Relaxed structures from a DFT study of SiH2Cl2 adsorbed on bare Ir(111)

They can include metastable forms and reference structures, such as a clean host or a free molecule. Learned potentials proposed many of the starting structures, and made any amorphous part.

A slab (Cl2H2Ir64Si), relaxed in r2SCAN+rVV10 with the first 32 atoms held:
69
Lattice="10.8437 0 0 -5.4218 9.3909 0 0 0 28" pbc="T T F"
Ir 0 1.565 5
Ir 2.711 1.565 5
Ir 5.422 1.565 5
Ir 8.133 1.565 5
Ir -1.355 3.913 5
Ir 1.355 3.913 5
Ir 4.066 3.913 5
Ir 6.777 3.913 5
Ir -2.711 6.261 5
Ir 0 6.261 5
Ir 2.711 6.261 5
Ir 5.422 6.261 5
Ir -4.066 8.608 5
Ir -1.355 8.608 5
Ir 1.355 8.608 5
Ir 4.066 8.608 5
Ir 1.355 0.783 7.213
Ir 4.066 0.783 7.213
Ir 6.777 0.783 7.213
Ir 9.488 0.783 7.213
Ir 0 3.13 7.213
Ir 2.711 3.13 7.213
Ir 5.422 3.13 7.213
Ir 8.133 3.13 7.213
Ir -1.355 5.478 7.213
Ir 1.355 5.478 7.213
Ir 4.066 5.478 7.213
Ir 6.777 5.478 7.213
Ir -2.711 7.826 7.213
Ir 0 7.826 7.213
Ir 2.711 7.826 7.213
Ir 5.422 7.826 7.213
Ir -1.351 2.345 9.382
Ir 6.781 2.346 9.387
Ir 1.362 2.353 9.385
Ir 4.069 2.356 9.391
Ir -2.704 4.692 9.384
Ir 0.011 4.702 9.41
Ir 2.717 4.709 9.404
Ir 5.42 4.696 9.388
Ir -1.341 7.035 9.407
Ir 1.368 7.032 9.428
Ir 4.064 7.031 9.403
Ir 6.773 7.038 9.381
Ir -2.707 9.384 9.381
Ir 0.008 9.379 9.389
Ir 2.717 9.379 9.385
Ir 5.421 9.378 9.387
Ir -2.74 6.254 11.548
Ir 0.002 1.56 11.559
Ir 2.71 1.557 11.557
Ir 5.423 1.561 11.558
Ir 8.135 1.566 11.559
Ir -1.368 3.89 11.552
Ir 1.357 3.872 11.558
Ir 4.079 3.874 11.559
Ir 6.786 3.901 11.562
Ir -0.034 6.253 11.619
Ir 5.463 6.25 11.594
Ir -4.06 8.613 11.557
Ir -1.369 8.629 11.554
Ir 1.348 8.649 11.563
Ir 4.069 8.645 11.557
Ir 2.693 6.257 11.783
H 4.129 6.403 12.765
Si 2.063 6.173 13.979
Cl -0.086 6.271 14.135
H 2.463 7.263 14.895
Cl 2.521 4.426 14.979

A slab (Cl2H2Ir64Si), relaxed in r2SCAN+rVV10 with the first 32 atoms held:
69
Lattice="10.8437 0 0 -5.4218 9.3909 0 0 0 28" pbc="T T F"
Ir 0 1.565 5
Ir 2.711 1.565 5
Ir 5.422 1.565 5
Ir 8.133 1.565 5
Ir -1.355 3.913 5
Ir 1.355 3.913 5
Ir 4.066 3.913 5
Ir 6.777 3.913 5
Ir -2.711 6.261 5
Ir 0 6.261 5
Ir 2.711 6.261 5
Ir 5.422 6.261 5
Ir -4.066 8.608 5
Ir -1.355 8.608 5
Ir 1.355 8.608 5
Ir 4.066 8.608 5
Ir 1.355 0.783 7.213
Ir 4.066 0.783 7.213
Ir 6.777 0.783 7.213
Ir 9.488 0.783 7.213
Ir 0 3.13 7.213
Ir 2.711 3.13 7.213
Ir 5.422 3.13 7.213
Ir 8.133 3.13 7.213
Ir -1.355 5.478 7.213
Ir 1.355 5.478 7.213
Ir 4.066 5.478 7.213
Ir 6.777 5.478 7.213
Ir -2.711 7.826 7.213
Ir 0 7.826 7.213
Ir 2.711 7.826 7.213
Ir 5.422 7.826 7.213
Ir -1.349 2.344 9.385
Ir 6.782 2.343 9.385
Ir 1.361 2.354 9.406
Ir 4.065 2.354 9.39
Ir -2.704 4.69 9.383
Ir 0.019 4.691 9.411
Ir 2.713 4.707 9.431
Ir 5.419 4.696 9.386
Ir -1.341 7.036 9.388
Ir 1.373 7.032 9.404
Ir 4.062 7.036 9.403
Ir 6.774 7.036 9.389
Ir -2.708 9.387 9.381
Ir 0.012 9.382 9.393
Ir 2.717 9.377 9.392
Ir 5.425 9.378 9.378
Ir -0.016 1.536 11.548
Ir 2.722 1.539 11.553
Ir 5.421 1.565 11.559
Ir 8.133 1.572 11.561
Ir -1.377 3.901 11.554
Ir 1.34 3.881 11.614
Ir 4.103 3.885 11.564
Ir 6.781 3.906 11.56
Ir 5.464 6.241 11.558
Ir -2.708 6.257 11.556
Ir -0.033 6.275 11.562
Ir -4.057 8.605 11.557
Ir -1.362 8.607 11.558
Ir 1.326 8.637 11.559
Ir 4.08 8.636 11.588
Ir 2.708 6.24 11.781
H 3.425 7.478 12.778
Si 2.346 5.729 13.981
Cl 1.318 3.84 14.131
H 3.499 5.495 14.877
Cl 1.108 7.02 15.012

A slab (Cl2H2Ir64Si), relaxed in r2SCAN+rVV10 with the first 32 atoms held:
69
Lattice="10.8437 0 0 -5.4218 9.3909 0 0 0 28" pbc="T T F"
Ir 0 1.565 5
Ir 2.711 1.565 5
Ir 5.422 1.565 5
Ir 8.133 1.565 5
Ir -1.355 3.913 5
Ir 1.355 3.913 5
Ir 4.066 3.913 5
Ir 6.777 3.913 5
Ir -2.711 6.261 5
Ir 0 6.261 5
Ir 2.711 6.261 5
Ir 5.422 6.261 5
Ir -4.066 8.608 5
Ir -1.355 8.608 5
Ir 1.355 8.608 5
Ir 4.066 8.608 5
Ir 1.355 0.783 7.213
Ir 4.066 0.783 7.213
Ir 6.777 0.783 7.213
Ir 9.488 0.783 7.213
Ir 0 3.13 7.213
Ir 2.711 3.13 7.213
Ir 5.422 3.13 7.213
Ir 8.133 3.13 7.213
Ir -1.355 5.478 7.213
Ir 1.355 5.478 7.213
Ir 4.066 5.478 7.213
Ir 6.777 5.478 7.213
Ir -2.711 7.826 7.213
Ir 0 7.826 7.213
Ir 2.711 7.826 7.213
Ir 5.422 7.826 7.213
Ir 0.005 0.007 9.386
Ir 5.43 0 9.384
Ir 8.142 0.008 9.385
Ir 4.071 2.346 9.386
Ir 6.793 2.348 9.395
Ir -1.348 2.358 9.405
Ir 1.354 2.354 9.406
Ir -2.697 4.685 9.401
Ir -0.002 4.683 9.422
Ir 2.703 4.688 9.409
Ir 5.434 4.689 9.385
Ir -4.053 7.034 9.388
Ir -1.35 7.033 9.384
Ir 1.355 7.032 9.393
Ir 4.073 7.04 9.38
Ir -2.706 9.39 9.381
Ir 0.016 1.526 11.556
Ir 2.732 1.543 11.553
Ir 8.132 1.522 11.582
Ir 5.413 1.551 11.562
Ir 1.403 3.904 11.621
Ir 4.094 3.91 11.551
Ir 6.739 3.927 11.582
Ir -2.719 6.289 11.557
Ir 0.01 6.302 11.564
Ir 2.729 6.28 11.553
Ir 5.423 6.265 11.558
Ir -4.061 8.606 11.557
Ir -1.348 8.613 11.552
Ir 1.364 8.611 11.558
Ir 4.073 8.603 11.558
Ir -1.321 3.933 11.759
H 8.11 3.135 12.595
Si -0.737 4.222 13.946
Cl 1.382 3.837 14.139
Cl -0.901 6.118 14.769
H -1.286 3.317 14.979

A slab (Cl2H2Ir64Si), relaxed in r2SCAN+rVV10 with the first 32 atoms held:
69
Lattice="10.8437 0 0 -5.4218 9.3909 0 0 0 28" pbc="T T F"
Ir 0 1.565 5
Ir 2.711 1.565 5
Ir 5.422 1.565 5
Ir 8.133 1.565 5
Ir -1.355 3.913 5
Ir 1.355 3.913 5
Ir 4.066 3.913 5
Ir 6.777 3.913 5
Ir -2.711 6.261 5
Ir 0 6.261 5
Ir 2.711 6.261 5
Ir 5.422 6.261 5
Ir -4.066 8.608 5
Ir -1.355 8.608 5
Ir 1.355 8.608 5
Ir 4.066 8.608 5
Ir 1.355 0.783 7.213
Ir 4.066 0.783 7.213
Ir 6.777 0.783 7.213
Ir 9.488 0.783 7.213
Ir 0 3.13 7.213
Ir 2.711 3.13 7.213
Ir 5.422 3.13 7.213
Ir 8.133 3.13 7.213
Ir -1.355 5.478 7.213
Ir 1.355 5.478 7.213
Ir 4.066 5.478 7.213
Ir 6.777 5.478 7.213
Ir -2.711 7.826 7.213
Ir 0 7.826 7.213
Ir 2.711 7.826 7.213
Ir 5.422 7.826 7.213
Ir 1.365 2.349 9.396
Ir 4.072 2.338 9.388
Ir 6.773 2.337 9.383
Ir -1.344 2.353 9.381
Ir -2.695 4.708 9.403
Ir 0.006 4.701 9.395
Ir 2.712 4.693 9.385
Ir 5.427 4.691 9.382
Ir -4.04 7.041 9.404
Ir -1.341 7.048 9.426
Ir 1.349 7.035 9.394
Ir 4.062 7.034 9.386
Ir -5.408 9.387 9.38
Ir -2.701 9.386 9.395
Ir -0.001 9.376 9.395
Ir 2.704 9.378 9.386
Ir -1.372 3.874 11.549
Ir -0.014 1.557 11.556
Ir 2.695 1.599 11.59
Ir 5.458 1.59 11.554
Ir 8.139 1.562 11.557
Ir 1.38 3.88 11.594
Ir 4.085 3.917 11.561
Ir 6.775 3.901 11.552
Ir -2.754 6.236 11.617
Ir 2.757 6.269 11.555
Ir 5.414 6.255 11.553
Ir -4.113 8.616 11.55
Ir 1.391 8.624 11.563
Ir 4.066 8.611 11.556
Ir 0.048 6.231 11.72
Ir -1.36 8.659 11.717
H 3.439 0.382 12.832
H 0.682 5.097 12.827
Si -0.845 7.338 13.517
Cl -2.581 6.339 14.261
Cl 0.139 7.919 15.205

A slab (Cl2H2Ir64Si), relaxed in r2SCAN+rVV10 with the first 32 atoms held:
69
Lattice="10.8437 0 0 -5.4218 9.3909 0 0 0 28" pbc="T T F"
Ir 0 1.565 5
Ir 2.711 1.565 5
Ir 5.422 1.565 5
Ir 8.133 1.565 5
Ir -1.355 3.913 5
Ir 1.355 3.913 5
Ir 4.066 3.913 5
Ir 6.777 3.913 5
Ir -2.711 6.261 5
Ir 0 6.261 5
Ir 2.711 6.261 5
Ir 5.422 6.261 5
Ir -4.066 8.608 5
Ir -1.355 8.608 5
Ir 1.355 8.608 5
Ir 4.066 8.608 5
Ir 1.355 0.783 7.213
Ir 4.066 0.783 7.213
Ir 6.777 0.783 7.213
Ir 9.488 0.783 7.213
Ir 0 3.13 7.213
Ir 2.711 3.13 7.213
Ir 5.422 3.13 7.213
Ir 8.133 3.13 7.213
Ir -1.355 5.478 7.213
Ir 1.355 5.478 7.213
Ir 4.066 5.478 7.213
Ir 6.777 5.478 7.213
Ir -2.711 7.826 7.213
Ir 0 7.826 7.213
Ir 2.711 7.826 7.213
Ir 5.422 7.826 7.213
Ir 5.433 0.006 9.41
Ir 8.139 0.013 9.403
Ir 10.841 0 9.387
Ir 1.351 2.341 9.387
Ir 4.082 2.34 9.406
Ir 6.788 2.338 9.422
Ir 9.484 2.338 9.401
Ir 0.001 4.681 9.386
Ir 2.714 4.688 9.381
Ir 5.432 4.684 9.389
Ir 8.138 4.682 9.385
Ir -4.062 7.04 9.386
Ir -1.35 7.04 9.382
Ir 1.362 7.048 9.385
Ir 4.07 7.049 9.391
Ir -2.702 9.387 9.384
Ir 0.048 1.541 11.589
Ir 2.693 1.557 11.551
Ir 5.39 1.56 11.62
Ir 1.372 3.919 11.556
Ir 4.057 3.933 11.553
Ir -1.352 3.955 11.583
Ir 6.767 3.952 11.56
Ir -2.705 6.259 11.558
Ir 0.002 6.254 11.557
Ir 2.712 6.252 11.556
Ir 5.424 6.258 11.558
Ir -4.06 8.6 11.56
Ir -1.368 8.585 11.552
Ir 1.36 8.567 11.557
Ir 4.084 8.578 11.561
Ir 8.113 1.54 11.756
H -1.297 2.333 12.584
Si 7.547 1.328 13.96
Cl 5.405 1.594 14.133
H 8.035 2.32 14.942
Cl 2.422 8.883 14.867

A slab (Cl2H2Ir64Si), relaxed in r2SCAN+rVV10 with the first 32 atoms held:
69
Lattice="10.8437 0 0 -5.4218 9.3909 0 0 0 28" pbc="T T F"
Ir 0 1.565 5
Ir 2.711 1.565 5
Ir 5.422 1.565 5
Ir 8.133 1.565 5
Ir -1.355 3.913 5
Ir 1.355 3.913 5
Ir 4.066 3.913 5
Ir 6.777 3.913 5
Ir -2.711 6.261 5
Ir 0 6.261 5
Ir 2.711 6.261 5
Ir 5.422 6.261 5
Ir -4.066 8.608 5
Ir -1.355 8.608 5
Ir 1.355 8.608 5
Ir 4.066 8.608 5
Ir 1.355 0.783 7.213
Ir 4.066 0.783 7.213
Ir 6.777 0.783 7.213
Ir 9.488 0.783 7.213
Ir 0 3.13 7.213
Ir 2.711 3.13 7.213
Ir 5.422 3.13 7.213
Ir 8.133 3.13 7.213
Ir -1.355 5.478 7.213
Ir 1.355 5.478 7.213
Ir 4.066 5.478 7.213
Ir 6.777 5.478 7.213
Ir -2.711 7.826 7.213
Ir 0 7.826 7.213
Ir 2.711 7.826 7.213
Ir 5.422 7.826 7.213
Ir 0.006 0.009 9.386
Ir 5.429 0.009 9.383
Ir 8.14 0.012 9.386
Ir 1.359 2.348 9.385
Ir 4.078 2.348 9.388
Ir -1.352 2.357 9.395
Ir 6.79 2.356 9.395
Ir -0.002 4.687 9.395
Ir 2.714 4.686 9.395
Ir 5.432 4.689 9.395
Ir 8.136 4.681 9.426
Ir -4.051 7.021 9.404
Ir -1.359 7.023 9.403
Ir 1.356 7.031 9.38
Ir 4.077 7.033 9.38
Ir -2.704 9.388 9.382
Ir 0.025 6.294 11.549
Ir 0.016 1.522 11.555
Ir 2.716 1.547 11.561
Ir 5.418 1.52 11.554
Ir 8.137 1.526 11.562
Ir 1.395 3.909 11.594
Ir 4.028 3.91 11.589
Ir -2.712 6.31 11.618
Ir 2.711 6.277 11.556
Ir 5.392 6.297 11.55
Ir -4.066 8.618 11.553
Ir -1.346 8.616 11.551
Ir 1.362 8.604 11.557
Ir 4.064 8.607 11.556
Ir -1.306 3.887 11.72
Ir 6.731 3.891 11.717
H -0.008 3.884 12.827
H 5.454 3.853 12.831
Si 8.133 4.111 13.517
Cl -2.711 6.118 14.254
Cl 8.123 2.978 15.212

A slab (Cl2H2Ir64Si), relaxed in r2SCAN+rVV10 with the first 32 atoms held:
69
Lattice="10.8437 0 0 -5.4218 9.3909 0 0 0 28" pbc="T T F"
Ir 0 1.565 5
Ir 2.711 1.565 5
Ir 5.422 1.565 5
Ir 8.133 1.565 5
Ir -1.355 3.913 5
Ir 1.355 3.913 5
Ir 4.066 3.913 5
Ir 6.777 3.913 5
Ir -2.711 6.261 5
Ir 0 6.261 5
Ir 2.711 6.261 5
Ir 5.422 6.261 5
Ir -4.066 8.608 5
Ir -1.355 8.608 5
Ir 1.355 8.608 5
Ir 4.066 8.608 5
Ir 1.355 0.783 7.213
Ir 4.066 0.783 7.213
Ir 6.777 0.783 7.213
Ir 9.488 0.783 7.213
Ir 0 3.13 7.213
Ir 2.711 3.13 7.213
Ir 5.422 3.13 7.213
Ir 8.133 3.13 7.213
Ir -1.355 5.478 7.213
Ir 1.355 5.478 7.213
Ir 4.066 5.478 7.213
Ir 6.777 5.478 7.213
Ir -2.711 7.826 7.213
Ir 0 7.826 7.213
Ir 2.711 7.826 7.213
Ir 5.422 7.826 7.213
Ir -1.35 2.345 9.382
Ir 6.782 2.345 9.386
Ir 1.362 2.353 9.386
Ir 4.07 2.354 9.391
Ir -2.702 4.692 9.384
Ir 0.011 4.702 9.411
Ir 2.717 4.709 9.403
Ir 5.419 4.696 9.387
Ir -1.34 7.036 9.406
Ir 1.366 7.034 9.422
Ir 4.062 7.034 9.401
Ir 6.773 7.037 9.387
Ir -2.708 9.385 9.381
Ir 0.01 9.38 9.389
Ir 2.716 9.378 9.385
Ir 5.422 9.377 9.386
Ir 0.002 1.559 11.557
Ir 2.712 1.557 11.555
Ir 5.424 1.564 11.558
Ir 8.139 1.565 11.558
Ir -1.368 3.891 11.552
Ir 1.36 3.872 11.558
Ir 4.084 3.884 11.561
Ir 6.784 3.906 11.56
Ir 5.469 6.237 11.589
Ir -2.729 6.253 11.55
Ir -0.032 6.257 11.62
Ir -4.05 8.616 11.556
Ir -1.365 8.63 11.553
Ir 1.345 8.648 11.56
Ir 4.07 8.652 11.583
Ir 2.691 6.236 11.757
H 4.123 7.031 12.584
Si 2.119 6.01 13.957
Cl -0.018 6.308 14.133
Cl 2.379 4.158 14.844
H 2.623 6.98 14.953

A slab (Cl2H2Ir64Si), relaxed in r2SCAN+rVV10 with the first 32 atoms held:
69
Lattice="10.8437 0 0 -5.4218 9.3909 0 0 0 28" pbc="T T F"
Ir 0 1.565 5
Ir 2.711 1.565 5
Ir 5.422 1.565 5
Ir 8.133 1.565 5
Ir -1.355 3.913 5
Ir 1.355 3.913 5
Ir 4.066 3.913 5
Ir 6.777 3.913 5
Ir -2.711 6.261 5
Ir 0 6.261 5
Ir 2.711 6.261 5
Ir 5.422 6.261 5
Ir -4.066 8.608 5
Ir -1.355 8.608 5
Ir 1.355 8.608 5
Ir 4.066 8.608 5
Ir 1.355 0.783 7.213
Ir 4.066 0.783 7.213
Ir 6.777 0.783 7.213
Ir 9.488 0.783 7.213
Ir 0 3.13 7.213
Ir 2.711 3.13 7.213
Ir 5.422 3.13 7.213
Ir 8.133 3.13 7.213
Ir -1.355 5.478 7.213
Ir 1.355 5.478 7.213
Ir 4.066 5.478 7.213
Ir 6.777 5.478 7.213
Ir -2.711 7.826 7.213
Ir 0 7.826 7.213
Ir 2.711 7.826 7.213
Ir 5.422 7.826 7.213
Ir -1.349 2.344 9.375
Ir 6.782 2.344 9.384
Ir 1.366 2.353 9.382
Ir 4.071 2.356 9.384
Ir -2.706 4.693 9.383
Ir 0.012 4.695 9.395
Ir 2.717 4.706 9.4
Ir 5.42 4.696 9.391
Ir -1.335 7.035 9.408
Ir 1.365 7.037 9.438
Ir 4.06 7.031 9.4
Ir 6.772 7.035 9.383
Ir -2.703 9.386 9.38
Ir 0.017 9.377 9.408
Ir 2.717 9.38 9.395
Ir 5.422 9.378 9.382
Ir 8.144 1.584 11.546
Ir -1.366 3.893 11.546
Ir 4.1 8.631 11.55
Ir 0.004 1.562 11.556
Ir 2.708 1.559 11.556
Ir 5.415 1.584 11.551
Ir 1.352 3.872 11.55
Ir 4.078 3.873 11.582
Ir 6.796 3.901 11.561
Ir -0.052 6.24 11.614
Ir -2.731 6.256 11.551
Ir 5.462 6.27 11.582
Ir -4.063 8.613 11.556
Ir -1.383 8.624 11.556
Ir 1.347 8.663 11.615
Ir 2.686 6.274 11.758
H 4.062 5.48 12.614
Si 1.96 6.698 13.857
Cl -0.017 5.979 14.219
Cl 1.593 8.771 14.216
H 2.686 6.281 15.077

A slab (Cl2H2Ir64Si), relaxed in r2SCAN+rVV10 with the first 32 atoms held:
69
Lattice="10.8437 0 0 -5.4218 9.3909 0 0 0 28" pbc="T T F"
Ir 0 1.565 5
Ir 2.711 1.565 5
Ir 5.422 1.565 5
Ir 8.133 1.565 5
Ir -1.355 3.913 5
Ir 1.355 3.913 5
Ir 4.066 3.913 5
Ir 6.777 3.913 5
Ir -2.711 6.261 5
Ir 0 6.261 5
Ir 2.711 6.261 5
Ir 5.422 6.261 5
Ir -4.066 8.608 5
Ir -1.355 8.608 5
Ir 1.355 8.608 5
Ir 4.066 8.608 5
Ir 1.355 0.783 7.213
Ir 4.066 0.783 7.213
Ir 6.777 0.783 7.213
Ir 9.488 0.783 7.213
Ir 0 3.13 7.213
Ir 2.711 3.13 7.213
Ir 5.422 3.13 7.213
Ir 8.133 3.13 7.213
Ir -1.355 5.478 7.213
Ir 1.355 5.478 7.213
Ir 4.066 5.478 7.213
Ir 6.777 5.478 7.213
Ir -2.711 7.826 7.213
Ir 0 7.826 7.213
Ir 2.711 7.826 7.213
Ir 5.422 7.826 7.213
Ir -1.351 2.345 9.382
Ir 6.781 2.346 9.387
Ir 1.362 2.353 9.386
Ir 4.069 2.356 9.391
Ir -2.704 4.692 9.384
Ir 0.012 4.702 9.411
Ir 2.717 4.708 9.404
Ir 5.42 4.697 9.388
Ir -1.341 7.035 9.407
Ir 1.368 7.032 9.428
Ir 4.063 7.03 9.404
Ir 6.774 7.038 9.381
Ir -2.707 9.384 9.381
Ir 0.009 9.379 9.388
Ir 2.717 9.379 9.385
Ir 5.421 9.378 9.387
Ir -2.741 6.253 11.548
Ir 0.002 1.56 11.559
Ir 2.71 1.556 11.557
Ir 5.423 1.561 11.558
Ir 8.135 1.566 11.559
Ir -1.368 3.89 11.552
Ir 1.356 3.872 11.558
Ir 4.08 3.873 11.558
Ir 6.787 3.901 11.562
Ir -0.034 6.253 11.619
Ir 5.462 6.251 11.594
Ir -4.061 8.613 11.556
Ir -1.369 8.629 11.554
Ir 1.349 8.648 11.563
Ir 4.069 8.644 11.556
Ir 2.693 6.258 11.785
H 4.129 6.355 12.772
Si 2.058 6.175 13.98
Cl -0.09 6.278 14.134
H 2.459 7.261 14.899
Cl 2.507 4.423 14.977

A slab (Cl2H2Ir64Si), relaxed in r2SCAN+rVV10 with the first 32 atoms held:
69
Lattice="10.8437 0 0 -5.4218 9.3909 0 0 0 28" pbc="T T F"
Ir 0 1.565 5
Ir 2.711 1.565 5
Ir 5.422 1.565 5
Ir 8.133 1.565 5
Ir -1.355 3.913 5
Ir 1.355 3.913 5
Ir 4.066 3.913 5
Ir 6.777 3.913 5
Ir -2.711 6.261 5
Ir 0 6.261 5
Ir 2.711 6.261 5
Ir 5.422 6.261 5
Ir -4.066 8.608 5
Ir -1.355 8.608 5
Ir 1.355 8.608 5
Ir 4.066 8.608 5
Ir 1.355 0.783 7.213
Ir 4.066 0.783 7.213
Ir 6.777 0.783 7.213
Ir 9.488 0.783 7.213
Ir 0 3.13 7.213
Ir 2.711 3.13 7.213
Ir 5.422 3.13 7.213
Ir 8.133 3.13 7.213
Ir -1.355 5.478 7.213
Ir 1.355 5.478 7.213
Ir 4.066 5.478 7.213
Ir 6.777 5.478 7.213
Ir -2.711 7.826 7.213
Ir 0 7.826 7.213
Ir 2.711 7.826 7.213
Ir 5.422 7.826 7.213
Ir 0.012 0.008 9.383
Ir 2.715 0.009 9.385
Ir -1.343 2.348 9.384
Ir 4.065 2.348 9.382
Ir 6.782 2.344 9.384
Ir 1.363 2.355 9.398
Ir -2.697 4.69 9.386
Ir 0.015 4.69 9.416
Ir 2.705 4.687 9.418
Ir 5.416 4.689 9.387
Ir -4.061 7.044 9.376
Ir -1.342 7.035 9.397
Ir 1.362 7.025 9.433
Ir 4.063 7.034 9.396
Ir 0.009 9.385 9.382
Ir 2.715 9.386 9.38
Ir -2.733 6.261 11.546
Ir 5.449 6.262 11.547
Ir -1.357 8.626 11.549
Ir 4.077 8.625 11.549
Ir -0.032 1.543 11.582
Ir 2.752 1.536 11.589
Ir 5.431 1.562 11.558
Ir 8.135 1.56 11.557
Ir -1.397 3.901 11.556
Ir 4.113 3.896 11.556
Ir 6.779 3.912 11.556
Ir -0.037 6.291 11.615
Ir 2.758 6.285 11.61
Ir -4.064 8.593 11.554
Ir 1.362 8.641 11.555
Ir 1.356 3.933 11.75
H 1.39 2.317 12.596
Si 1.343 4.755 13.858
Cl -0.261 6.123 14.207
Cl 2.956 6.112 14.207
H 1.333 3.924 15.082

A slab (Cl2H2Ir64Si), relaxed in r2SCAN+rVV10 with the first 32 atoms held:
69
Lattice="10.8437 0 0 -5.4218 9.3909 0 0 0 28" pbc="T T F"
Ir 0 1.565 5
Ir 2.711 1.565 5
Ir 5.422 1.565 5
Ir 8.133 1.565 5
Ir -1.355 3.913 5
Ir 1.355 3.913 5
Ir 4.066 3.913 5
Ir 6.777 3.913 5
Ir -2.711 6.261 5
Ir 0 6.261 5
Ir 2.711 6.261 5
Ir 5.422 6.261 5
Ir -4.066 8.608 5
Ir -1.355 8.608 5
Ir 1.355 8.608 5
Ir 4.066 8.608 5
Ir 1.355 0.783 7.213
Ir 4.066 0.783 7.213
Ir 6.777 0.783 7.213
Ir 9.488 0.783 7.213
Ir 0 3.13 7.213
Ir 2.711 3.13 7.213
Ir 5.422 3.13 7.213
Ir 8.133 3.13 7.213
Ir -1.355 5.478 7.213
Ir 1.355 5.478 7.213
Ir 4.066 5.478 7.213
Ir 6.777 5.478 7.213
Ir -2.711 7.826 7.213
Ir 0 7.826 7.213
Ir 2.711 7.826 7.213
Ir 5.422 7.826 7.213
Ir 5.429 0.012 9.402
Ir 8.133 0.007 9.409
Ir 1.371 2.343 9.389
Ir 4.081 2.341 9.4
Ir 6.778 2.337 9.421
Ir 9.483 2.34 9.406
Ir 0.009 4.689 9.38
Ir 2.723 4.685 9.387
Ir 5.43 4.681 9.387
Ir 8.134 4.684 9.387
Ir -4.06 7.04 9.384
Ir -1.346 7.048 9.389
Ir 1.361 7.049 9.386
Ir 4.073 7.041 9.383
Ir -5.419 9.388 9.384
Ir -2.695 9.39 9.39
Ir 0.029 1.558 11.549
Ir 2.675 1.545 11.585
Ir 8.176 1.564 11.62
Ir -1.344 3.93 11.551
Ir 1.343 3.922 11.558
Ir 4.064 3.958 11.585
Ir 6.79 3.95 11.559
Ir -2.704 6.257 11.559
Ir 0.003 6.253 11.557
Ir 2.718 6.256 11.554
Ir 5.428 6.262 11.557
Ir -4.064 8.6 11.56
Ir -1.364 8.58 11.559
Ir 1.362 8.567 11.559
Ir 4.089 8.585 11.555
Ir 5.452 1.534 11.765
H 4.064 2.346 12.588
Si 6.025 1.288 13.962
Cl 8.16 1.591 14.136
Cl 0.339 8.828 14.847
H 5.521 2.257 14.959

A slab (Cl2H2Ir64Si), relaxed in r2SCAN+rVV10 with the first 32 atoms held:
69
Lattice="10.8437 0 0 -5.4218 9.3909 0 0 0 28" pbc="T T F"
Ir 0 1.565 5
Ir 2.711 1.565 5
Ir 5.422 1.565 5
Ir 8.133 1.565 5
Ir -1.355 3.913 5
Ir 1.355 3.913 5
Ir 4.066 3.913 5
Ir 6.777 3.913 5
Ir -2.711 6.261 5
Ir 0 6.261 5
Ir 2.711 6.261 5
Ir 5.422 6.261 5
Ir -4.066 8.608 5
Ir -1.355 8.608 5
Ir 1.355 8.608 5
Ir 4.066 8.608 5
Ir 1.355 0.783 7.213
Ir 4.066 0.783 7.213
Ir 6.777 0.783 7.213
Ir 9.488 0.783 7.213
Ir 0 3.13 7.213
Ir 2.711 3.13 7.213
Ir 5.422 3.13 7.213
Ir 8.133 3.13 7.213
Ir -1.355 5.478 7.213
Ir 1.355 5.478 7.213
Ir 4.066 5.478 7.213
Ir 6.777 5.478 7.213
Ir -2.711 7.826 7.213
Ir 0 7.826 7.213
Ir 2.711 7.826 7.213
Ir 5.422 7.826 7.213
Ir 0.015 -0.001 9.392
Ir 2.719 0.012 9.404
Ir 5.421 0.007 9.408
Ir -1.343 2.346 9.382
Ir 1.368 2.337 9.403
Ir 4.063 2.333 9.427
Ir 6.772 2.339 9.408
Ir -2.703 4.689 9.38
Ir 0.014 4.685 9.389
Ir 2.718 4.682 9.387
Ir 5.424 4.682 9.387
Ir -4.057 7.049 9.391
Ir -1.349 7.048 9.386
Ir 1.362 7.042 9.382
Ir 4.074 7.041 9.384
Ir 2.715 9.388 9.385
Ir 8.17 1.557 11.547
Ir -0.033 1.556 11.592
Ir 5.466 1.56 11.62
Ir -1.356 3.919 11.558
Ir 4.075 3.949 11.562
Ir 6.793 3.93 11.551
Ir 1.357 3.95 11.557
Ir -2.704 6.251 11.558
Ir 0.006 6.258 11.557
Ir 2.72 6.261 11.558
Ir 5.43 6.255 11.56
Ir -4.07 8.568 11.557
Ir -1.345 8.567 11.559
Ir 1.378 8.584 11.555
Ir 4.066 8.595 11.562
Ir 2.737 1.562 11.788
H 1.309 1.583 12.776
Si 3.368 1.502 13.985
Cl 5.518 1.551 14.136
H 2.998 2.618 14.881
Cl -2.559 9.175 15.013
